Relaxed structures: P-3m1 Nd2O2Se(01-11) on Amm2 BaTiO3(100)

2 cells of Nd2O2Se(01-11) on 4 of BaTiO3(100), with [2-1-10] along [011]; the film is strained by +2.6% and +0.6% in the plane and −0.9% along its normal. The learned potential PET-MAD placed the film on the substrate, for up to three pairs of terminations. DFT then relaxed up to 6 Å on each side of the interface, with the rest of the substrate held and the rest of the film rigid, and the same atoms of each slab alone.

The interface (20 Ba, 24 Nd, 84 O, 12 Se and 20 Ti atoms), relaxed in r2SCAN+rVV10:
160
Lattice="4.0134 0 0 0.0423 16.0535 0 0 0 50.4" pbc="T T F"
O 2.067 2.065 6.855
Ba 0.015 4.011 6.902
O 2.078 6.078 6.855
Ba 0.026 8.024 6.902
O 2.089 10.091 6.855
Ba 0.036 12.038 6.902
O 2.099 14.105 6.855
Ba 0.047 16.051 6.902
Ti 1.984 1.973 8.747
Ti 1.995 5.986 8.747
Ti 2.005 10 8.747
Ti 2.016 14.013 8.747
O 2.048 0.068 8.762
O 0.071 2.046 8.762
O 2.058 4.082 8.762
O 0.082 6.06 8.762
O 2.069 8.095 8.762
O 0.092 10.073 8.762
O 2.079 12.108 8.762
O 0.103 14.087 8.762
Ba 0.006 0.003 10.798
O 2.067 2.062 10.79
Ba 0.017 4.017 10.798
O 2.077 6.075 10.79
Ba 0.027 8.03 10.798
O 2.088 10.089 10.79
Ba 0.038 12.043 10.798
O 2.098 14.102 10.79
O 2.056 0.081 12.76
Ti 1.97 1.965 12.76
O 0.087 2.055 12.76
O 2.066 4.095 12.76
Ti 1.981 5.979 12.76
O 0.097 6.069 12.76
O 2.077 8.108 12.76
Ti 1.992 9.992 12.76
O 0.108 10.082 12.76
O 2.087 12.122 12.76
Ti 2.002 14.005 12.76
O 0.119 14.095 12.76
Ba 0.005 0.005 14.746
O 2.067 2.062 14.746
Ba 0.016 4.019 14.746
O 2.078 6.075 14.746
Ba 0.026 8.032 14.746
O 2.088 10.088 14.746
Ba 0.037 12.045 14.746
O 2.099 14.102 14.746
O 2.056 0.081 16.732
Ti 1.97 1.965 16.732
O 0.087 2.055 16.732
O 2.066 4.095 16.732
Ti 1.981 5.979 16.732
O 0.097 6.069 16.732
O 2.077 8.108 16.732
Ti 1.992 9.992 16.732
O 0.108 10.082 16.732
O 2.087 12.122 16.732
Ti 2.002 14.005 16.732
O 0.119 14.095 16.732
Ba 0.005 0.005 18.718
O 2.067 2.062 18.718
Ba 0.016 4.019 18.718
O 2.078 6.075 18.718
Ba 0.026 8.032 18.718
O 2.088 10.088 18.718
Ba 0.037 12.045 18.718
O 2.099 14.102 18.718
O 2.036 0.088 20.717
Ti 1.945 1.957 20.696
O 0.086 2.06 20.694
O 2.088 4.105 20.691
Ti 2.005 5.963 20.695
O 0.15 6.072 20.701
O 2.106 8.124 20.722
Ti 1.996 9.994 20.699
O 0.14 10.091 20.709
O 2.079 12.131 20.706
Ti 1.953 13.988 20.701
O 0.085 14.088 20.692
Ba 3.941 0 22.708
O 2.043 2.124 22.666
Ba 0.048 4.02 22.714
O 2.216 6.023 22.693
Ba 0.099 8.023 22.705
O 2.156 10.14 22.688
O 1.937 14.067 22.701
Ba 4.034 12.052 22.763
O 0.051 2.07 24.52
O 2.024 0.141 24.641
Ti 1.84 1.95 24.603
O 2.12 8.121 24.608
Ti 2.027 9.932 24.61
O 0.227 10.065 24.592
Ti 2.165 5.963 24.654
O 0.357 6.106 24.695
Ti 1.967 14.017 24.664
O 3.789 14.162 24.698
O 2.237 4.096 24.933
O 1.924 12.169 24.929
O 2.627 6.366 26.514
O 1.502 14.418 26.524
Nd 0.662 7.442 27.018
Nd 3.465 15.493 27.018
Se 2.805 9.807 27.222
Se 1.273 1.8 27.271
Nd 2.9 4.2 27.347
Nd 1.231 12.243 27.338
O 0.818 5.251 28.107
O 3.307 13.281 28.101
O 0.911 7.9 29.364
O 3.223 15.928 29.372
Nd 2.952 8.96 30.149
Nd 1.145 0.933 30.158
Se 3.04 3.349 30.271
Se 1.074 11.372 30.26
Nd 0.951 5.736 30.39
Nd 3.177 13.763 30.386
O 2.961 6.793 31.149
O 1.167 14.815 31.151
O 1.041 1.414 32.465
O 3.069 9.441 32.465
Nd 3.05 2.535 33.229
Nd 1.064 10.561 33.229
Se 1.048 4.88 33.341
Se 3.076 12.907 33.341
Nd 3.058 7.231 33.455
Nd 1.072 15.258 33.455
O 3.04 0.324 34.223
O 1.054 8.35 34.223
O 3.052 2.979 35.536
O 1.067 11.006 35.536
Nd 1.047 4.099 36.301
Nd 3.075 12.126 36.301
Se 3.059 6.445 36.412
Se 1.073 14.471 36.412
Nd 3.041 0.769 36.526
Nd 1.055 8.796 36.526
O 1.037 1.888 37.294
O 3.065 9.915 37.294
O 1.05 4.544 38.608
O 3.077 12.57 38.608
Nd 3.059 5.63 39.38
Nd 1.073 13.656 39.38
Se 1.059 8.017 39.552
Se 3.087 16.044 39.552
Nd 1.043 2.36 39.702
Nd 3.071 10.386 39.702
O 3.05 3.464 40.48
O 1.065 11.49 40.48
O 3.058 6.137 41.677
O 1.073 14.164 41.677
Nd 1.056 7.168 42.467
Nd 3.084 15.195 42.467
Nd 3.055 3.972 42.829
Nd 1.069 11.999 42.829
Se 1.041 1.507 42.866
Se 3.068 9.534 42.866
O 1.049 5.05 43.382
O 3.077 13.077 43.382

The strained slab of P-3m1 Nd2O2Se(01-11) alone (24 Nd, 24 O and 12 Se atoms), relaxed in r2SCAN+rVV10:
60
Lattice="4.0134 0 0 0.0423 16.0535 0 0 0 30.24" pbc="T T F"
O 3.065 6.287 6.793
O 1.079 14.314 6.793
Se 1.048 1.808 7.281
Nd 1.059 7.327 7.336
Se 3.075 9.835 7.281
Nd 3.087 15.354 7.336
Nd 3.062 4.167 7.699
Nd 1.077 12.194 7.699
O 1.056 5.185 8.442
O 3.084 13.212 8.442
O 1.064 7.889 9.617
O 3.091 15.915 9.617
Nd 1.044 0.945 10.348
Nd 3.072 8.972 10.348
Se 3.059 3.334 10.539
Se 1.074 11.36 10.539
Nd 1.059 5.734 10.685
Nd 3.087 13.761 10.685
O 3.066 6.799 11.399
O 1.081 14.825 11.399
O 1.05 1.408 12.716
O 3.078 9.435 12.716
Nd 3.059 2.529 13.481
Nd 1.073 10.555 13.481
Se 1.057 4.874 13.592
Se 3.085 12.9 13.592
Nd 3.067 7.225 13.706
Nd 1.081 15.252 13.706
O 3.049 0.317 14.474
O 1.063 8.344 14.474
O 3.061 2.973 15.788
O 1.075 11 15.788
Nd 1.056 4.093 16.553
Nd 3.084 12.12 16.553
Se 3.068 6.439 16.664
Se 1.082 14.465 16.664
Nd 3.05 0.763 16.778
Nd 1.064 8.79 16.778
O 1.046 1.882 17.546
O 3.074 9.909 17.546
O 1.058 4.538 18.86
O 3.086 12.564 18.86
Nd 3.068 5.623 19.632
Nd 1.082 13.65 19.632
Se 1.068 8.011 19.803
Se 3.096 16.038 19.803
Nd 1.052 2.353 19.954
Nd 3.08 10.38 19.954
O 3.059 3.458 20.731
O 1.074 11.484 20.731
O 3.067 6.131 21.928
O 1.081 14.158 21.928
Nd 1.065 7.162 22.718
Nd 3.093 15.189 22.718
Se 1.05 1.501 23.117
Nd 3.064 3.966 23.081
Se 3.077 9.528 23.117
Nd 1.078 11.993 23.081
O 1.058 5.044 23.634
O 3.086 13.07 23.634

The interface (20 Ba, 24 Nd, 84 O, 12 Se and 20 Ti atoms), relaxed in r2SCAN+rVV10:
160
Lattice="4.0134 0 0 0.0423 16.0535 0 0 0 50.4" pbc="T T F"
O 2.101 0.146 6.503
O 0.157 2.097 6.502
O 2.112 4.159 6.503
O 0.167 6.111 6.502
O 2.122 8.173 6.503
O 0.178 10.124 6.502
O 2.133 12.186 6.503
O 0.189 14.138 6.502
Ti 1.956 1.95 6.623
Ti 1.967 5.963 6.623
Ti 1.977 9.977 6.623
Ti 1.988 13.99 6.623
Ba 0.008 0.006 8.42
Ba 0.019 4.019 8.42
Ba 0.029 8.033 8.42
Ba 0.04 12.046 8.42
O 2.075 2.068 8.502
O 2.085 6.081 8.502
O 2.096 10.095 8.502
O 2.106 14.108 8.502
O 2.066 0.1 10.489
Ti 1.951 1.947 10.504
O 0.108 2.064 10.488
O 2.077 4.114 10.489
Ti 1.962 5.961 10.504
O 0.118 6.078 10.488
O 2.088 8.127 10.489
Ti 1.972 9.974 10.504
O 0.129 10.091 10.488
O 2.098 12.14 10.489
Ti 1.983 13.988 10.504
O 0.14 14.105 10.488
Ba 0.005 0.005 12.469
O 2.067 2.062 12.469
Ba 0.016 4.019 12.469
O 2.078 6.075 12.469
Ba 0.026 8.032 12.469
O 2.088 10.088 12.469
Ba 0.037 12.045 12.469
O 2.099 14.102 12.469
O 2.056 0.081 14.455
Ti 1.97 1.965 14.455
O 0.087 2.055 14.455
O 2.066 4.095 14.455
Ti 1.981 5.979 14.455
O 0.097 6.069 14.455
O 2.077 8.108 14.455
Ti 1.992 9.992 14.455
O 0.108 10.082 14.455
O 2.087 12.122 14.455
Ti 2.002 14.005 14.455
O 0.119 14.095 14.455
Ba 0.005 0.005 16.441
O 2.067 2.062 16.441
Ba 0.016 4.019 16.441
O 2.078 6.075 16.441
Ba 0.026 8.032 16.441
O 2.088 10.088 16.441
Ba 0.037 12.045 16.441
O 2.099 14.102 16.441
O 2.056 0.081 18.427
Ti 1.97 1.965 18.427
O 0.087 2.055 18.427
O 2.066 4.095 18.427
Ti 1.981 5.979 18.427
O 0.097 6.069 18.427
O 2.077 8.108 18.427
Ti 1.992 9.992 18.427
O 0.108 10.082 18.427
O 2.087 12.122 18.427
Ti 2.002 14.005 18.427
O 0.119 14.095 18.427
Ba 4.006 0.007 20.392
O 2.059 2.051 20.407
Ba 0.027 4.02 20.388
O 2.108 6.074 20.407
Ba 0.043 8.033 20.39
O 2.093 10.083 20.403
Ba 4.044 12.048 20.388
O 2.062 14.104 20.414
O 2.027 0.057 22.429
O 0.062 2.031 22.408
Ti 1.979 1.974 22.44
O 2.077 4.077 22.395
Ti 2.044 5.996 22.443
O 0.148 6.063 22.421
O 2.094 8.088 22.421
Ti 2.01 9.997 22.436
O 0.11 10.058 22.403
O 2.059 12.118 22.393
Ti 1.966 14.025 22.443
O 0.045 14.092 22.42
Ba 0.096 4.016 24.233
Ba 3.985 12.051 24.227
Ba 3.963 0.009 24.291
Ba 0.085 8.041 24.291
O 2.022 2.073 24.364
O 2.224 6.045 24.372
O 2.121 10.098 24.351
O 1.936 14.066 24.405
O 0.934 4.494 26.814
O 3.31 12.519 26.819
Nd 2.919 5.556 27.318
Nd 1.329 13.589 27.29
Se 1.069 8.019 27.421
Se 3.199 16.049 27.433
Nd 1.081 2.362 27.682
Nd 3.162 10.391 27.7
O 3.026 3.38 28.415
O 1.214 11.408 28.417
O 3.06 6.077 29.627
O 1.196 14.107 29.621
Nd 1.069 7.147 30.381
Nd 3.19 15.174 30.377
Se 1.097 1.529 30.537
Se 3.137 9.555 30.542
Nd 3.08 3.918 30.675
Nd 1.168 11.954 30.672
O 1.072 4.977 31.408
O 3.176 13.005 31.408
O 1.122 7.624 32.72
O 3.15 15.651 32.72
Nd 1.102 0.718 33.485
Nd 3.13 8.744 33.485
Se 3.114 3.063 33.596
Se 1.128 11.09 33.596
Nd 1.11 5.414 33.71
Nd 3.138 13.441 33.71
O 3.12 6.533 34.478
O 1.135 14.56 34.478
O 1.105 1.162 35.792
O 3.133 9.189 35.792
Nd 3.113 2.282 36.557
Nd 1.127 10.309 36.557
Se 1.111 4.628 36.668
Se 3.139 12.654 36.668
Nd 3.121 6.979 36.782
Nd 1.136 15.006 36.782
O 3.103 0.071 37.55
O 1.118 8.098 37.55
O 3.115 2.727 38.864
O 1.13 10.754 38.864
Nd 1.111 3.812 39.636
Nd 3.139 11.839 39.636
Se 3.125 6.2 39.807
Se 1.139 14.227 39.807
Nd 3.109 0.543 39.958
Nd 1.123 8.569 39.958
O 1.103 1.647 40.736
O 3.131 9.674 40.736
O 1.111 4.32 41.932
O 3.138 12.347 41.932
Nd 3.122 5.352 42.723
Nd 1.136 13.378 42.723
Nd 1.108 2.155 43.085
Se 1.121 7.717 43.122
Nd 3.135 10.182 43.085
Se 3.149 15.744 43.122
O 3.115 3.233 43.638
O 1.129 11.26 43.638
